Relaxed structures from a DFT study of a single Ir adatom on Ir(111) with Mo in a quarter of its top layer

They can include metastable forms and reference structures, such as a clean host or a free molecule. Learned potentials proposed many of the starting structures, and made any amorphous part.

A clean slab (Ir60Mo4), relaxed in r2SCAN+rVV10 with the first 32 atoms held:
64
Lattice="10.8442 0 0 5.4221 9.3913 0 0 0 22.1" pbc="T T F"
Ir 1.355 0.783 2
Ir 4.067 0.783 2
Ir 6.778 0.783 2
Ir 9.489 0.783 2
Ir 2.711 3.13 2
Ir 5.422 3.13 2
Ir 8.133 3.13 2
Ir 10.844 3.13 2
Ir 4.067 5.478 2
Ir 6.778 5.478 2
Ir 9.489 5.478 2
Ir 12.2 5.478 2
Ir 5.422 7.826 2
Ir 8.133 7.826 2
Ir 10.844 7.826 2
Ir 13.555 7.826 2
Ir 2.711 1.565 4.214
Ir 5.422 1.565 4.214
Ir 8.133 1.565 4.214
Ir 10.844 1.565 4.214
Ir 4.067 3.913 4.214
Ir 6.778 3.913 4.214
Ir 9.489 3.913 4.214
Ir 12.2 3.913 4.214
Ir 5.422 6.261 4.214
Ir 8.133 6.261 4.214
Ir 10.844 6.261 4.214
Ir 13.555 6.261 4.214
Ir 6.778 8.609 4.214
Ir 9.489 8.609 4.214
Ir 12.2 8.609 4.214
Ir 14.911 8.609 4.214
Ir 0.009 0.005 6.428
Ir 2.702 0.005 6.428
Ir 5.431 0.005 6.428
Ir 8.124 0.005 6.428
Ir 1.355 2.337 6.428
Ir 4.067 2.348 6.417
Ir 6.778 2.337 6.428
Ir 9.489 2.348 6.417
Ir 2.72 4.701 6.428
Ir 5.413 4.701 6.428
Ir 8.143 4.701 6.428
Ir 10.835 4.701 6.428
Ir 4.067 7.033 6.428
Ir 6.778 7.043 6.417
Ir 9.489 7.033 6.428
Ir 12.2 7.043 6.417
Mo 1.355 0.783 8.583
Ir 4.067 0.802 8.583
Mo 6.778 0.783 8.583
Ir 9.489 0.802 8.583
Ir 2.728 3.121 8.583
Ir 5.405 3.121 8.583
Ir 8.15 3.121 8.583
Ir 10.827 3.121 8.583
Mo 4.067 5.478 8.583
Ir 6.778 5.498 8.583
Mo 9.489 5.478 8.583
Ir 12.2 5.498 8.583
Ir 5.439 7.816 8.583
Ir 8.116 7.816 8.583
Ir 10.861 7.816 8.583
Ir 13.538 7.816 8.583

A clean slab (Ir60Mo4), relaxed in PBEsol with the first 32 atoms held:
64
Lattice="10.834 0 0 5.417 9.3825 0 0 0 22.0792" pbc="T T F"
Ir 1.354 0.782 1.998
Ir 4.063 0.782 1.998
Ir 6.771 0.782 1.998
Ir 9.48 0.782 1.998
Ir 2.708 3.127 1.998
Ir 5.417 3.127 1.998
Ir 8.126 3.127 1.998
Ir 10.834 3.127 1.998
Ir 4.063 5.473 1.998
Ir 6.771 5.473 1.998
Ir 9.48 5.473 1.998
Ir 12.188 5.473 1.998
Ir 5.417 7.819 1.998
Ir 8.126 7.819 1.998
Ir 10.834 7.819 1.998
Ir 13.543 7.819 1.998
Ir 2.708 1.564 4.21
Ir 5.417 1.564 4.21
Ir 8.126 1.564 4.21
Ir 10.834 1.564 4.21
Ir 4.063 3.909 4.21
Ir 6.771 3.909 4.21
Ir 9.48 3.909 4.21
Ir 12.188 3.909 4.21
Ir 5.417 6.255 4.21
Ir 8.126 6.255 4.21
Ir 10.834 6.255 4.21
Ir 13.543 6.255 4.21
Ir 6.771 8.601 4.21
Ir 9.48 8.601 4.21
Ir 12.188 8.601 4.21
Ir 14.897 8.601 4.21
Ir 0.01 0.006 6.419
Ir 2.699 0.006 6.419
Ir 5.427 0.006 6.419
Ir 8.116 0.006 6.419
Ir 1.354 2.334 6.419
Ir 4.063 2.346 6.41
Ir 6.771 2.334 6.419
Ir 9.48 2.346 6.41
Ir 2.718 4.697 6.419
Ir 5.407 4.697 6.419
Ir 8.135 4.697 6.419
Ir 10.824 4.697 6.419
Ir 4.063 7.026 6.419
Ir 6.771 7.037 6.41
Ir 9.48 7.026 6.419
Ir 12.188 7.037 6.41
Mo 1.354 0.782 8.571
Ir 4.063 0.799 8.572
Mo 6.771 0.782 8.571
Ir 9.48 0.799 8.572
Ir 2.724 3.119 8.572
Ir 5.402 3.119 8.572
Ir 8.141 3.119 8.572
Ir 10.819 3.119 8.572
Mo 4.063 5.473 8.571
Ir 6.771 5.491 8.572
Mo 9.48 5.473 8.571
Ir 12.188 5.491 8.572
Ir 5.432 7.81 8.572
Ir 8.11 7.81 8.572
Ir 10.849 7.81 8.572
Ir 13.527 7.81 8.572

A clean slab (Ir60Mo4), relaxed in RPBE with the first 32 atoms held:
64
Lattice="10.9924 0 0 5.4962 9.5197 0 0 0 22.4021" pbc="T T F"
Ir 1.374 0.793 2.027
Ir 4.122 0.793 2.027
Ir 6.87 0.793 2.027
Ir 9.618 0.793 2.027
Ir 2.748 3.173 2.027
Ir 5.496 3.173 2.027
Ir 8.244 3.173 2.027
Ir 10.992 3.173 2.027
Ir 4.122 5.553 2.027
Ir 6.87 5.553 2.027
Ir 9.618 5.553 2.027
Ir 12.366 5.553 2.027
Ir 5.496 7.933 2.027
Ir 8.244 7.933 2.027
Ir 10.992 7.933 2.027
Ir 13.741 7.933 2.027
Ir 2.748 1.587 4.271
Ir 5.496 1.587 4.271
Ir 8.244 1.587 4.271
Ir 10.992 1.587 4.271
Ir 4.122 3.967 4.271
Ir 6.87 3.967 4.271
Ir 9.618 3.967 4.271
Ir 12.367 3.967 4.271
Ir 5.496 6.346 4.271
Ir 8.244 6.346 4.271
Ir 10.992 6.346 4.271
Ir 13.741 6.346 4.271
Ir 6.87 8.726 4.271
Ir 9.618 8.726 4.271
Ir 12.366 8.726 4.271
Ir 15.115 8.726 4.271
Ir 0.01 0.006 6.514
Ir 2.738 0.006 6.514
Ir 5.506 0.006 6.514
Ir 8.234 0.006 6.514
Ir 1.374 2.368 6.514
Ir 4.122 2.38 6.501
Ir 6.87 2.368 6.514
Ir 9.618 2.38 6.501
Ir 2.758 4.766 6.514
Ir 5.486 4.766 6.514
Ir 8.255 4.766 6.514
Ir 10.982 4.766 6.514
Ir 4.122 7.128 6.514
Ir 6.87 7.14 6.501
Ir 9.618 7.128 6.514
Ir 12.367 7.14 6.501
Mo 1.374 0.793 8.685
Ir 4.122 0.813 8.697
Mo 6.87 0.793 8.685
Ir 9.618 0.813 8.697
Ir 2.765 3.163 8.697
Ir 5.479 3.163 8.697
Ir 8.262 3.163 8.697
Ir 10.975 3.163 8.697
Mo 4.122 5.553 8.685
Ir 6.87 5.573 8.697
Mo 9.618 5.553 8.685
Ir 12.366 5.573 8.697
Ir 5.513 7.923 8.697
Ir 8.227 7.923 8.697
Ir 11.01 7.923 8.697
Ir 13.723 7.923 8.697
